Relaxed structures: I41/amd Sn(101) on I4/mmm Hf3Te2(001)

7 cells of Sn(101) on 10 of Hf3Te2(001), with [31-3] along [110]; the film is strained by +1.8% and −2.1% in the plane and +0.5% along its normal. The learned potential PET-MAD placed the film on the substrate, for up to three pairs of terminations. DFT then relaxed up to 6 Å on each side of the interface, with the rest of the substrate held and the rest of the film rigid, and the same atoms of each slab alone.

The interface (Hf60Sn70Te40), relaxed in r2SCAN+rVV10:
170
Lattice="-7.3601 7.3601 0 -11.0402 -7.3601 0 0 0 43.2" pbc="T T F"
Te -12.875 -5.522 6.784
Te -9.195 -5.522 6.784
Te -16.555 -1.842 6.784
Te -12.875 -1.842 6.784
Te -9.195 -1.842 6.784
Te -5.515 -1.842 6.784
Te -12.875 1.838 6.784
Te -9.195 1.838 6.784
Te -5.515 1.838 6.784
Te -9.195 5.518 6.784
Hf -11.038 -3.682 8.106
Hf -7.358 -3.682 8.106
Hf -14.718 -0.002 8.106
Hf -11.038 -0.002 8.106
Hf -7.358 -0.002 8.106
Hf -3.678 -0.002 8.106
Hf -11.038 3.678 8.106
Hf -7.358 3.678 8.106
Hf -3.678 3.678 8.106
Hf -7.358 7.358 8.106
Hf -9.198 -5.522 9.79
Hf -12.878 -1.842 9.79
Hf -9.198 -1.842 9.79
Hf -5.518 -1.842 9.79
Hf -12.878 1.838 9.79
Hf -9.198 1.838 9.79
Hf -5.518 1.838 9.79
Hf -1.838 1.838 9.79
Hf -9.198 5.518 9.79
Hf -5.518 5.518 9.79
Hf -11.04 -3.68 11.49
Hf -7.36 -3.68 11.49
Hf -14.72 0 11.49
Hf -11.04 0 11.49
Hf -7.36 0 11.49
Hf -3.68 0 11.49
Hf 0 0 11.49
Hf -11.04 3.68 11.49
Hf -7.36 3.68 11.49
Hf -3.68 3.68 11.49
Te -9.2 -5.52 12.805
Te -12.88 -1.84 12.805
Te -9.2 -1.84 12.805
Te -5.52 -1.84 12.805
Te -12.88 1.84 12.805
Te -9.2 1.84 12.805
Te -5.52 1.84 12.805
Te -1.84 1.84 12.805
Te -9.2 5.52 12.805
Te -5.52 5.52 12.805
Te -11.04 -3.68 15.888
Te -7.36 -3.68 15.888
Te -14.72 0 15.888
Te -11.04 0 15.888
Te -7.36 0 15.888
Te -3.68 0 15.888
Te 0 0 15.888
Te -11.04 3.68 15.888
Te -7.36 3.68 15.888
Te -3.68 3.68 15.888
Hf -9.2 -5.52 17.203
Hf -12.88 -1.84 17.203
Hf -9.2 -1.84 17.203
Hf -5.52 -1.84 17.203
Hf -12.88 1.84 17.203
Hf -9.2 1.84 17.203
Hf -5.52 1.84 17.203
Hf -1.84 1.84 17.203
Hf -9.2 5.52 17.203
Hf -5.52 5.52 17.203
Hf -11.03 -3.686 18.915
Hf -7.351 -3.682 18.925
Hf -18.387 0.005 18.914
Hf -14.717 0.007 18.921
Hf -11.046 0.001 18.919
Hf -7.354 0.003 18.926
Hf -3.693 0.003 18.922
Hf -11.054 3.681 18.921
Hf -7.351 3.675 18.914
Hf -3.693 3.672 18.914
Hf -12.875 -1.848 20.605
Hf -9.196 -1.842 20.617
Hf -5.519 -1.837 20.648
Hf -9.205 1.838 20.618
Hf -5.524 1.834 20.65
Hf -1.841 1.839 20.615
Hf -9.199 5.524 20.595
Hf -5.522 5.522 20.622
Hf -9.193 -5.521 20.653
Hf -12.878 1.843 20.662
Te -14.719 -3.676 21.946
Te -11.044 -3.686 21.942
Te -0.009 -0.003 21.935
Te -7.365 3.689 21.945
Te -7.358 -3.67 21.968
Te -14.71 -0.021 21.954
Te -11.039 -0.012 21.95
Te -7.375 0 21.979
Te -3.673 0.002 21.968
Te -11.014 3.692 21.952
Sn -16.567 1.195 24.918
Sn -12.344 2.127 24.93
Sn -14.757 -3.124 25.215
Sn -10.594 -2.053 25.221
Sn -6.369 -1.057 25.178
Sn -2.142 -0.089 25.211
Sn -5.344 1.738 25.25
Sn -7.94 3.129 25.21
Sn -12.181 -4.62 25.263
Sn -8.025 -3.491 25.418
Sn -6.863 5.902 25.409
Sn -3.837 -2.523 25.48
Sn -13.976 -0.277 25.537
Sn -9.74 0.792 25.458
Sn -10.502 -5.46 27.637
Sn -12.109 -1.267 27.723
Sn -7.917 -0.22 27.668
Sn -3.744 0.837 27.654
Sn -13.614 2.91 27.654
Sn -9.432 3.98 27.752
Sn -5.251 5.039 27.774
Sn -6.724 2.465 28.137
Sn -13.579 -3.843 28.166
Sn -9.435 -2.745 28.232
Sn -5.23 -1.707 28.224
Sn -0.989 -0.628 28.189
Sn -10.983 1.452 28.219
Sn -15.221 0.439 28.261
Sn -11.765 -4.897 30.432
Sn -7.559 -3.846 30.432
Sn -13.342 -0.691 30.432
Sn -9.136 0.36 30.432
Sn -4.931 1.412 30.432
Sn -10.713 4.566 30.432
Sn -6.508 5.617 30.432
Sn -14.973 -3.165 31.107
Sn -10.768 -2.114 31.107
Sn -6.562 -1.062 31.107
Sn -2.356 -0.011 31.107
Sn -16.55 1.041 31.107
Sn -12.345 2.092 31.107
Sn -8.139 3.143 31.107
Sn -13.101 -4.161 33.366
Sn -8.895 -3.109 33.366
Sn -4.69 -2.058 33.366
Sn -14.678 0.045 33.366
Sn -10.473 1.096 33.366
Sn -6.267 2.148 33.366
Sn -7.844 6.354 33.366
Sn -10.481 -5.596 33.84
Sn -12.058 -1.39 33.84
Sn -7.852 -0.339 33.84
Sn -3.646 0.713 33.84
Sn -13.635 2.816 33.84
Sn -9.429 3.867 33.84
Sn -5.223 4.919 33.84
Sn -14.447 -3.422 36.075
Sn -10.241 -2.371 36.075
Sn -6.035 -1.32 36.075
Sn -1.829 -0.268 36.075
Sn -16.024 0.783 36.075
Sn -11.818 1.835 36.075
Sn -7.612 2.886 36.075
Sn -11.857 -4.842 36.475
Sn -7.652 -3.791 36.475
Sn -13.434 -0.636 36.475
Sn -9.229 0.415 36.475
Sn -5.023 1.467 36.475
Sn -10.806 4.621 36.475
Sn -6.6 5.673 36.475

The strained slab of I41/amd Sn(101) alone (Sn70), relaxed in r2SCAN+rVV10:
70
Lattice="-7.3601 7.3601 0 -11.0402 -7.3601 0 0 0 25.6" pbc="T T F"
Sn -14.789 -3.088 7.199
Sn -10.584 -2.037 7.199
Sn -6.378 -0.985 7.199
Sn -2.172 0.066 7.199
Sn -16.366 1.117 7.199
Sn -12.161 2.169 7.199
Sn -7.955 3.22 7.199
Sn -12.211 -4.505 7.381
Sn -8.005 -3.453 7.381
Sn -3.8 -2.402 7.381
Sn -13.788 -0.299 7.381
Sn -9.582 0.753 7.381
Sn -5.377 1.804 7.381
Sn -6.954 6.01 7.381
Sn -10.523 -5.394 9.706
Sn -12.1 -1.189 9.706
Sn -7.894 -0.137 9.706
Sn -3.689 0.914 9.706
Sn -13.677 3.017 9.706
Sn -9.471 4.068 9.706
Sn -5.266 5.12 9.706
Sn -13.597 -3.736 10.2
Sn -9.391 -2.685 10.2
Sn -5.185 -1.634 10.2
Sn -0.979 -0.582 10.2
Sn -15.174 0.469 10.2
Sn -10.968 1.521 10.2
Sn -6.762 2.572 10.2
Sn -11.746 -4.789 12.459
Sn -7.54 -3.738 12.459
Sn -13.323 -0.583 12.459
Sn -9.117 0.468 12.459
Sn -4.912 1.519 12.459
Sn -10.695 4.674 12.459
Sn -6.489 5.725 12.459
Sn -14.954 -3.057 13.135
Sn -10.749 -2.006 13.135
Sn -6.543 -0.954 13.135
Sn -2.337 0.097 13.135
Sn -16.532 1.148 13.135
Sn -12.326 2.2 13.135
Sn -8.12 3.251 13.135
Sn -13.082 -4.053 15.393
Sn -8.877 -3.002 15.393
Sn -4.671 -1.95 15.393
Sn -14.659 0.153 15.393
Sn -10.454 1.204 15.393
Sn -6.248 2.256 15.393
Sn -7.825 6.461 15.393
Sn -10.462 -5.488 15.867
Sn -12.039 -1.282 15.867
Sn -7.833 -0.231 15.867
Sn -3.627 0.821 15.867
Sn -13.616 2.924 15.867
Sn -9.41 3.975 15.867
Sn -5.205 5.027 15.867
Sn -14.428 -3.314 18.102
Sn -10.222 -2.263 18.102
Sn -6.016 -1.212 18.102
Sn -1.811 -0.16 18.102
Sn -16.005 0.891 18.102
Sn -11.799 1.943 18.102
Sn -7.594 2.994 18.102
Sn -11.838 -4.734 18.502
Sn -7.633 -3.683 18.502
Sn -13.416 -0.528 18.502
Sn -9.21 0.523 18.502
Sn -5.004 1.575 18.502
Sn -10.787 4.729 18.502
Sn -6.581 5.78 18.502
